Relaxed structures: P6/mmm AlB2(0001) on P-3m1 HfTe2(0001)

7 cells of AlB2(0001) on 4 of HfTe2(0001), with [1-540] along [11-20]; the film is strained by +0.3% and +0.3% in the plane and +0.3% along its normal. The learned potential PET-MAD placed the film on the substrate, for up to three pairs of terminations. DFT then relaxed up to 6 Å on each side of the interface, with the rest of the substrate held and the rest of the film rigid, and the same atoms of each slab alone.

The interface (28 Al, 56 B, 8 Hf and 16 Te atoms), relaxed in r2SCAN+rVV10:
108
Lattice="7.9281 0 0 -3.9641 6.8659 0 0 0 38.4" pbc="T T F"
Te 1.979 1.141 6.931
Te 5.943 1.141 6.931
Te -0.003 4.574 6.931
Te 3.961 4.574 6.931
Hf 1.978 3.424 8.685
Hf 5.942 3.424 8.685
Hf -0.004 6.857 8.685
Hf 3.96 6.857 8.685
Te -0.004 2.288 10.432
Te 3.96 2.288 10.432
Te -1.986 5.721 10.432
Te 1.978 5.721 10.432
Te 1.976 1.139 13.607
Te 5.941 1.144 13.588
Te -0.006 4.576 13.603
Te 3.962 4.577 13.607
Hf 3.965 0.011 15.328
Hf 7.901 0.006 15.331
Hf 1.969 3.434 15.335
Hf 5.94 3.424 15.328
Te -0.016 2.296 17.092
Te 3.947 2.293 17.089
Te -1.996 5.727 17.076
Te 1.968 5.723 17.093
Al -1.978 5.781 20.136
Al -0.271 0.798 20.346
Al 2.504 1.808 20.348
Al 3.172 4.782 20.341
Al 0.788 6.774 20.34
Al 5.427 2.891 20.355
Al 0.268 3.877 20.354
B 3.114 0.219 22.12
B 1.416 0.543 22.118
B 5.948 1.199 22.118
B 4.247 1.525 22.094
B 0.851 2.181 22.097
B -0.85 2.507 22.098
B 3.681 3.163 22.096
B 1.981 3.488 22.124
B -1.416 4.144 22.122
B 4.814 4.468 22.121
B 1.414 5.121 22.099
B -0.285 5.45 22.118
B 4.248 6.102 22.12
B 2.55 6.431 22.102
Al -0.284 0.868 23.708
Al 2.546 1.851 23.707
Al 5.383 2.836 23.707
Al 0.286 3.819 23.709
Al 3.118 4.793 23.709
Al -1.981 5.777 23.7
Al 0.846 6.761 23.708
B 3.116 0.218 25.374
B 1.417 0.545 25.374
B 5.947 1.199 25.374
B 4.248 1.526 25.374
B 0.85 2.18 25.374
B -0.848 2.507 25.374
B 3.682 3.161 25.374
B 1.983 3.488 25.374
B -1.415 4.141 25.374
B 4.814 4.468 25.374
B 1.417 5.122 25.374
B -0.282 5.449 25.374
B 4.248 6.103 25.374
B 2.549 6.43 25.374
Al -0.282 0.872 27.011
Al 2.549 1.853 27.011
Al 5.381 2.834 27.011
Al 0.284 3.815 27.011
Al 3.116 4.795 27.011
Al -1.981 5.776 27.011
Al 0.85 6.757 27.011
B 3.125 0.218 28.61
B 1.425 0.545 28.61
B 5.956 1.198 28.61
B 4.257 1.526 28.61
B 0.86 2.179 28.61
B -0.84 2.507 28.61
B 3.691 3.16 28.61
B 1.992 3.488 28.61
B -1.405 4.141 28.61
B 4.823 4.468 28.61
B 1.426 5.122 28.61
B -0.273 5.449 28.61
B 4.258 6.103 28.61
B 2.558 6.43 28.61
Al -0.269 0.879 30.356
Al 2.562 1.86 30.356
Al 5.393 2.841 30.356
Al 0.297 3.821 30.356
Al 3.128 4.802 30.356
Al -1.968 5.783 30.356
Al 0.863 6.764 30.356
B 3.13 0.225 31.86
B 1.432 0.552 31.859
B 5.962 1.206 31.86
B 4.263 1.533 31.859
B 0.865 2.187 31.86
B -0.833 2.514 31.859
B 3.697 3.168 31.86
B 1.998 3.495 31.859
B -1.4 4.148 31.86
B 4.829 4.476 31.859
B 1.431 5.129 31.86
B -0.267 5.457 31.859
B 4.263 6.11 31.86
B 2.564 6.438 31.859

The strained slab of P6/mmm AlB2(0001) alone (28 Al and 56 B atoms), relaxed in r2SCAN+rVV10:
84
Lattice="7.9281 0 0 -3.9641 6.8659 0 0 0 25.6" pbc="T T F"
Al -0.283 0.869 7.013
Al 2.548 1.849 7.013
Al 5.38 2.83 7.013
Al 0.283 3.811 7.013
Al 3.115 4.792 7.013
Al -1.982 5.773 7.013
Al 0.85 6.754 7.013
B 3.113 0.213 8.798
B 1.413 0.54 8.798
B 5.944 1.194 8.798
B 4.245 1.521 8.798
B 0.848 2.175 8.798
B -0.852 2.502 8.798
B 3.679 3.155 8.798
B 1.979 3.483 8.798
B -1.417 4.136 8.798
B 4.811 4.464 8.798
B 1.414 5.117 8.798
B -0.286 5.444 8.798
B 4.246 6.098 8.798
B 2.546 6.425 8.798
Al -0.286 0.867 10.393
Al 2.545 1.848 10.393
Al 5.377 2.829 10.393
Al 0.28 3.809 10.393
Al 3.111 4.79 10.393
Al -1.985 5.771 10.393
Al 0.846 6.752 10.393
B 3.111 0.212 12.056
B 1.412 0.539 12.056
B 5.942 1.192 12.056
B 4.244 1.52 12.056
B 0.846 2.173 12.056
B -0.853 2.5 12.056
B 3.677 3.154 12.056
B 1.978 3.481 12.056
B -1.419 4.135 12.056
B 4.81 4.462 12.056
B 1.412 5.116 12.056
B -0.287 5.443 12.056
B 4.244 6.097 12.056
B 2.545 6.424 12.056
Al -0.287 0.866 13.693
Al 2.545 1.846 13.693
Al 5.376 2.827 13.693
Al 0.28 3.808 13.693
Al 3.111 4.789 13.693
Al -1.986 5.77 13.693
Al 0.846 6.751 13.693
B 3.12 0.211 15.292
B 1.421 0.539 15.292
B 5.952 1.192 15.292
B 4.252 1.52 15.292
B 0.855 2.173 15.292
B -0.844 2.5 15.292
B 3.687 3.154 15.292
B 1.987 3.481 15.292
B -1.41 4.135 15.292
B 4.819 4.462 15.292
B 1.421 5.115 15.292
B -0.278 5.443 15.292
B 4.253 6.096 15.292
B 2.553 6.424 15.292
Al -0.274 0.872 17.038
Al 2.557 1.853 17.038
Al 5.389 2.834 17.038
Al 0.292 3.815 17.038
Al 3.124 4.796 17.038
Al -1.973 5.777 17.038
Al 0.858 6.758 17.038
B 3.126 0.219 18.541
B 1.427 0.546 18.541
B 5.957 1.2 18.541
B 4.259 1.527 18.541
B 0.86 2.18 18.541
B -0.838 2.508 18.541
B 3.692 3.161 18.541
B 1.993 3.489 18.541
B -1.405 4.142 18.541
B 4.825 4.469 18.541
B 1.427 5.123 18.541
B -0.272 5.45 18.541
B 4.258 6.104 18.541
B 2.56 6.431 18.541

The interface (28 Al, 56 B, 8 Hf and 16 Te atoms), relaxed in r2SCAN+rVV10:
108
Lattice="7.9281 0 0 -3.9641 6.8659 0 0 0 38.4" pbc="T T F"
Te 1.979 1.141 6.664
Te 5.943 1.141 6.664
Te -0.003 4.574 6.664
Te 3.961 4.574 6.664
Hf 1.978 3.424 8.418
Hf 5.942 3.424 8.418
Hf -0.004 6.857 8.418
Hf 3.96 6.857 8.418
Te -0.004 2.288 10.165
Te 3.96 2.288 10.165
Te -1.986 5.721 10.165
Te 1.978 5.721 10.165
Te 1.987 1.135 13.424
Te 5.951 1.137 13.422
Te 0.004 4.572 13.42
Te 3.966 4.571 13.422
Hf 7.926 0.001 15.18
Hf 1.977 3.432 15.178
Hf 5.94 3.43 15.173
Hf -0.001 6.862 15.181
Te -0.008 2.289 16.92
Te 3.959 2.287 16.919
Te -1.988 5.722 16.921
Te 1.978 5.718 16.926
B 5.825 0.331 20.283
B 2.385 0.941 20.287
B 0.729 1.308 20.289
B 5.22 1.923 20.287
B 3.559 2.291 20.284
B 0.121 2.904 20.288
B -1.538 3.271 20.291
B 2.951 3.885 20.288
B 1.294 4.252 20.289
B -2.145 4.862 20.285
B 4.125 5.233 20.283
B 0.686 5.846 20.284
B -0.969 6.216 20.286
B 3.52 6.827 20.284
Al 4.108 0.635 21.746
Al 6.939 1.615 21.746
Al 1.842 2.596 21.748
Al 4.673 3.577 21.746
Al -0.424 4.558 21.748
Al 2.409 5.539 21.744
Al -2.689 6.519 21.745
B 5.821 0.294 23.522
B 2.424 0.948 23.524
B 0.724 1.274 23.523
B 5.256 1.929 23.523
B 3.556 2.255 23.521
B 0.159 2.91 23.522
B -1.541 3.236 23.525
B 2.99 3.891 23.523
B 1.29 4.217 23.523
B -2.106 4.871 23.522
B 4.122 5.198 23.522
B 0.725 5.853 23.522
B -0.975 6.179 23.522
B 3.557 6.833 23.523
Al 4.124 0.619 25.114
Al 6.956 1.6 25.114
Al 1.859 2.58 25.114
Al 4.691 3.561 25.114
Al -0.406 4.542 25.114
Al 2.425 5.523 25.114
Al -2.671 6.504 25.114
B 5.823 0.292 26.751
B 2.425 0.946 26.751
B 0.726 1.273 26.751
B 5.257 1.926 26.751
B 3.558 2.253 26.751
B 0.16 2.907 26.751
B -1.539 3.234 26.751
B 2.992 3.888 26.751
B 1.293 4.215 26.751
B -2.105 4.869 26.751
B 4.124 5.196 26.751
B 0.726 5.85 26.751
B -0.972 6.177 26.751
B 3.558 6.831 26.751
Al 4.123 0.622 28.376
Al 6.954 1.603 28.376
Al 1.858 2.584 28.376
Al 4.689 3.564 28.376
Al -0.408 4.545 28.376
Al 2.424 5.526 28.376
Al -2.673 6.507 28.376
B 5.829 0.294 29.97
B 2.433 0.947 29.97
B 0.733 1.275 29.97
B 5.264 1.928 29.97
B 3.564 2.256 29.97
B 0.167 2.909 29.97
B -1.532 3.236 29.97
B 2.999 3.89 29.97
B 1.299 4.217 29.97
B -2.098 4.871 29.97
B 4.13 5.198 29.97
B 0.734 5.852 29.97
B -0.966 6.179 29.97
B 3.565 6.832 29.97
Al 4.134 0.623 31.746
Al 6.965 1.604 31.746
Al 1.868 2.585 31.746
Al 4.7 3.566 31.746
Al -0.397 4.547 31.746
Al 2.435 5.528 31.746
Al -2.662 6.508 31.746

The strained slab of P6/mmm AlB2(0001) alone (28 Al and 56 B atoms), relaxed in r2SCAN+rVV10:
84
Lattice="7.9281 0 0 -3.9641 6.8659 0 0 0 25.6" pbc="T T F"
B 5.827 0.313 7.081
B 2.384 0.923 7.081
B 0.73 1.294 7.081
B 5.216 1.904 7.081
B 3.562 2.275 7.081
B 0.119 2.885 7.081
B -1.535 3.255 7.081
B 2.95 3.866 7.081
B 1.297 4.236 7.081
B -2.146 4.847 7.081
B 4.128 5.217 7.081
B 0.685 5.828 7.081
B -0.969 6.198 7.081
B 3.517 6.808 7.081
Al 4.106 0.618 8.536
Al 6.937 1.599 8.536
Al 1.841 2.579 8.536
Al 4.672 3.56 8.536
Al -0.424 4.541 8.536
Al 2.407 5.522 8.536
Al -2.69 6.503 8.536
B 5.811 0.286 10.318
B 2.413 0.941 10.318
B 0.714 1.267 10.318
B 5.245 1.921 10.318
B 3.546 2.247 10.318
B 0.148 2.902 10.318
B -1.551 3.228 10.318
B 2.98 3.883 10.318
B 1.28 4.209 10.318
B -2.117 4.864 10.318
B 4.112 5.19 10.318
B 0.714 5.845 10.318
B -0.985 6.171 10.318
B 3.546 6.826 10.318
Al 4.112 0.613 11.909
Al 6.943 1.594 11.909
Al 1.846 2.575 11.909
Al 4.678 3.555 11.909
Al -0.419 4.536 11.909
Al 2.413 5.517 11.909
Al -2.684 6.498 11.909
B 5.811 0.286 13.546
B 2.413 0.94 13.546
B 0.714 1.267 13.546
B 5.244 1.921 13.546
B 3.545 2.248 13.546
B 0.147 2.902 13.546
B -1.551 3.228 13.546
B 2.979 3.882 13.546
B 1.28 4.209 13.546
B -2.118 4.863 13.546
B 4.112 5.19 13.546
B 0.714 5.844 13.546
B -0.985 6.171 13.546
B 3.545 6.825 13.546
Al 4.11 0.616 15.171
Al 6.942 1.597 15.171
Al 1.845 2.578 15.171
Al 4.676 3.559 15.171
Al -0.42 4.54 15.171
Al 2.411 5.52 15.171
Al -2.685 6.501 15.171
B 5.817 0.288 16.764
B 2.42 0.942 16.764
B 0.72 1.269 16.764
B 5.252 1.922 16.764
B 3.551 2.25 16.764
B 0.155 2.903 16.764
B -1.545 3.231 16.764
B 2.986 3.884 16.764
B 1.286 4.212 16.764
B -2.11 4.865 16.764
B 4.118 5.192 16.764
B 0.721 5.846 16.764
B -0.979 6.173 16.764
B 3.553 6.827 16.764
Al 4.121 0.618 18.541
Al 6.952 1.598 18.541
Al 1.856 2.579 18.541
Al 4.687 3.56 18.541
Al -0.409 4.541 18.541
Al 2.422 5.522 18.541
Al -2.675 6.503 18.541
